Relaxed structures from a DFT study of O at the (10-13)[1-210] symmetric tilt grain boundary in hcp Ru

They can include metastable forms and reference structures, such as a clean host or a free molecule. Learned potentials proposed many of the starting structures, and made any amorphous part.

A bicrystal and its third vector (ORu132), relaxed in r2SCAN:
133
Lattice="8.1123 0 0 4.0562 8.2173 0 0 0 27.0301" pbc="T T T"
Ru 2.028 3.547 0
Ru 4.732 3.545 0
Ru 7.436 3.547 0
Ru 4.732 7.316 0
Ru 7.435 7.317 0
Ru 10.141 7.317 0
Ru 2.029 1.068 1.256
Ru 4.732 1.07 1.256
Ru 7.435 1.068 1.256
Ru 3.378 5.482 1.332
Ru 6.086 5.482 1.332
Ru 8.788 5.483 1.334
Ru 3.38 3.078 2.329
Ru 6.084 3.078 2.329
Ru 8.788 3.078 2.325
Ru 4.732 7.54 2.616
Ru 7.436 7.539 2.619
Ru 10.14 7.539 2.619
Ru 4.732 5.098 3.574
Ru 7.436 5.098 3.577
Ru 10.14 5.098 3.577
Ru 2.028 1.343 3.841
Ru 4.732 1.341 3.843
Ru 7.437 1.343 3.841
Ru 6.083 7.1 4.82
Ru 8.788 7.102 4.82
Ru 11.493 7.1 4.82
Ru 3.379 3.333 5.007
Ru 6.085 3.333 5.007
Ru 8.788 3.336 4.999
Ru 0.676 0.893 6.031
Ru 3.378 0.888 6.037
Ru 6.086 0.888 6.036
Ru 4.732 5.326 6.231
Ru 7.437 5.328 6.232
Ru 10.14 5.328 6.232
Ru 2.027 2.885 7.249
Ru 4.732 2.889 7.241
Ru 7.437 2.885 7.249
Ru 6.084 7.323 7.447
Ru 8.788 7.329 7.438
Ru 11.493 7.323 7.447
Ru 3.383 4.878 8.477
Ru 6.082 4.878 8.477
Ru 8.788 4.886 8.47
Ru 0.676 1.113 8.66
Ru 3.378 1.113 8.663
Ru 6.087 1.113 8.663
Ru 4.732 6.883 9.635
Ru 7.428 6.866 9.645
Ru 10.148 6.866 9.646
Ru 2.027 3.127 9.899
Ru 4.732 3.111 9.894
Ru 7.438 3.127 9.899
Ru 2.017 0.691 10.866
Ru 4.732 0.688 10.857
Ru 7.447 0.691 10.866
Ru 8.788 5.12 11.147
Ru 3.381 5.116 11.156
Ru 6.083 5.116 11.156
Ru 3.374 2.734 12.169
Ru 6.09 2.734 12.168
Ru 8.788 2.738 12.165
Ru 7.325 7.103 12.165
Ru 10.252 7.103 12.165
Ru 4.733 7.158 12.243
Ru 1.996 0.883 13.515
Ru 7.468 0.883 13.516
Ru 4.732 1.062 13.516
Ru 7.423 4.636 13.515
Ru 10.153 4.636 13.515
Ru 4.732 4.683 13.515
O 8.788 7.325 13.514
Ru 4.731 7.159 14.787
Ru 3.374 2.733 14.863
Ru 6.09 2.733 14.862
Ru 8.788 2.737 14.867
Ru 7.325 7.104 14.865
Ru 10.25 7.104 14.865
Ru 3.381 5.115 15.874
Ru 6.083 5.115 15.873
Ru 8.788 5.119 15.883
Ru 2.017 0.69 16.165
Ru 4.732 0.688 16.175
Ru 7.447 0.69 16.165
Ru 2.026 3.127 17.131
Ru 4.732 3.112 17.136
Ru 7.438 3.127 17.131
Ru 4.732 6.882 17.395
Ru 7.428 6.865 17.385
Ru 10.148 6.865 17.385
Ru 0.675 1.113 18.371
Ru 3.377 1.113 18.367
Ru 6.086 1.113 18.367
Ru 3.382 4.877 18.554
Ru 6.081 4.877 18.554
Ru 8.788 4.886 18.56
Ru 6.083 7.323 19.582
Ru 8.788 7.33 19.592
Ru 11.493 7.323 19.582
Ru 2.027 2.885 19.782
Ru 4.732 2.889 19.789
Ru 7.437 2.885 19.782
Ru 4.732 5.326 20.8
Ru 7.437 5.329 20.798
Ru 10.139 5.329 20.799
Ru 0.676 0.893 21.001
Ru 3.378 0.888 20.995
Ru 6.086 0.888 20.994
Ru 3.379 3.334 22.023
Ru 6.085 3.334 22.023
Ru 8.788 3.337 22.03
Ru 6.083 7.1 22.211
Ru 8.789 7.101 22.211
Ru 11.494 7.099 22.211
Ru 2.028 1.343 23.189
Ru 4.732 1.342 23.188
Ru 7.436 1.344 23.189
Ru 4.732 5.098 23.457
Ru 7.436 5.098 23.453
Ru 10.14 5.098 23.453
Ru 4.732 7.54 24.415
Ru 7.436 7.539 24.411
Ru 10.14 7.539 24.411
Ru 3.38 3.078 24.702
Ru 6.084 3.078 24.702
Ru 8.788 3.078 24.705
Ru 3.378 5.482 25.698
Ru 6.086 5.482 25.698
Ru 8.788 5.483 25.696
Ru 2.029 1.068 25.775
Ru 4.732 1.07 25.775
Ru 7.435 1.068 25.775

A bicrystal and its third vector (ORu88), relaxed in r2SCAN:
89
Lattice="5.4082 0 0 1.352 8.2173 -0.0001 0 -0.0002 27.0638" pbc="T T T"
Ru 2.029 3.543 0.001
Ru 4.73 3.547 0.002
Ru 2.029 7.319 0.002
Ru 4.734 7.316 0.001
Ru 2.028 1.071 1.255
Ru 4.733 1.07 1.256
Ru 3.379 5.483 1.333
Ru 6.087 5.483 1.333
Ru 0.677 3.079 2.331
Ru 3.38 3.08 2.33
Ru 2.028 7.54 2.62
Ru 4.732 7.54 2.618
Ru 2.029 5.099 3.578
Ru 4.733 5.099 3.575
Ru 2.029 1.343 3.843
Ru 4.732 1.342 3.843
Ru 3.382 7.101 4.822
Ru 6.083 7.1 4.819
Ru 0.675 3.336 5.006
Ru 3.381 3.335 5.007
Ru 0.679 0.89 6.036
Ru 3.377 0.89 6.037
Ru 2.026 5.328 6.234
Ru 4.734 5.329 6.232
Ru 2.028 2.888 7.244
Ru 4.732 2.891 7.243
Ru 6.083 7.332 7.437
Ru 3.379 7.321 7.451
Ru 3.382 4.877 8.476
Ru 6.082 4.884 8.477
Ru 0.678 1.115 8.666
Ru 3.377 1.116 8.669
Ru 2.029 6.874 9.645
Ru 4.73 6.878 9.644
Ru 2.021 3.125 9.888
Ru 4.737 3.12 9.903
Ru 2.028 0.699 10.868
Ru 4.733 0.69 10.862
Ru 3.378 5.117 11.16
Ru 6.084 5.112 11.151
Ru 0.686 2.741 12.184
Ru 3.369 2.736 12.169
Ru 2.129 7.098 12.178
Ru 4.631 7.099 12.177
Ru 2.028 0.892 13.533
Ru 4.729 1.078 13.533
Ru 2.048 4.643 13.533
Ru 4.712 4.645 13.534
O 6.085 7.338 13.533
Ru 0.686 2.74 14.883
Ru 3.369 2.735 14.898
Ru 2.129 7.098 14.889
Ru 4.631 7.098 14.889
Ru 3.378 5.116 15.907
Ru 6.084 5.112 15.916
Ru 2.028 0.698 16.199
Ru 4.733 0.69 16.205
Ru 2.022 3.124 17.179
Ru 4.737 3.119 17.164
Ru 2.029 6.873 17.422
Ru 4.73 6.878 17.423
Ru 0.678 1.114 18.4
Ru 3.377 1.115 18.398
Ru 3.382 4.877 18.591
Ru 6.082 4.884 18.589
Ru 3.379 7.32 19.616
Ru 6.084 7.331 19.63
Ru 2.028 2.888 19.823
Ru 4.733 2.891 19.824
Ru 2.027 5.328 20.833
Ru 4.734 5.328 20.835
Ru 0.68 0.89 21.031
Ru 3.378 0.89 21.03
Ru 0.676 3.335 22.061
Ru 3.382 3.334 22.06
Ru 3.382 7.1 22.245
Ru 6.084 7.1 22.248
Ru 2.029 1.342 23.224
Ru 4.732 1.341 23.224
Ru 2.029 5.099 23.489
Ru 4.733 5.098 23.491
Ru 2.028 7.54 24.447
Ru 4.733 7.539 24.449
Ru 0.678 3.079 24.736
Ru 3.38 3.079 24.737
Ru 3.379 5.483 25.734
Ru 6.087 5.482 25.734
Ru 2.029 1.07 25.812
Ru 4.735 1.07 25.811

A bicrystal and its third vector (ORu44), relaxed in r2SCAN:
45
Lattice="2.7041 0 0 -1.3521 8.2173 0.0001 0 0.0005 27.2393" pbc="T T T"
Ru 2.028 3.54 0
Ru -0.676 7.315 0
Ru 2.028 1.064 1.254
Ru 0.676 5.475 1.331
Ru 0.676 3.071 2.334
Ru -0.676 7.533 2.614
Ru -0.676 5.094 3.575
Ru 2.028 1.333 3.842
Ru 0.676 7.094 4.819
Ru 0.676 3.327 5.008
Ru 0.676 0.885 6.038
Ru -0.676 5.324 6.228
Ru 2.028 2.882 7.236
Ru 0.676 7.32 7.437
Ru 0.676 4.87 8.472
Ru 0.676 1.102 8.685
Ru -0.676 6.869 9.637
Ru 2.028 3.112 9.89
Ru 2.028 0.718 10.884
Ru 0.676 5.097 11.144
Ru -0.676 7.033 12.133
Ru 0.676 2.764 12.196
Ru 2.028 1.151 13.62
Ru -0.676 4.663 13.621
O 0.676 7.432 13.62
Ru 0.676 2.764 15.044
Ru -0.676 7.034 15.107
Ru 0.676 5.098 16.095
Ru 2.028 0.718 16.356
Ru 2.028 3.113 17.35
Ru -0.676 6.87 17.603
Ru 0.676 1.103 18.555
Ru 0.676 4.871 18.768
Ru 0.676 7.321 19.803
Ru 2.028 2.883 20.004
Ru -0.676 5.325 21.012
Ru 0.676 0.886 21.202
Ru 0.676 3.328 22.232
Ru 0.676 7.094 22.421
Ru 2.028 1.334 23.398
Ru -0.676 5.095 23.665
Ru -0.676 7.534 24.625
Ru 0.676 3.072 24.906
Ru 0.676 5.475 25.909
Ru 2.028 1.065 25.986
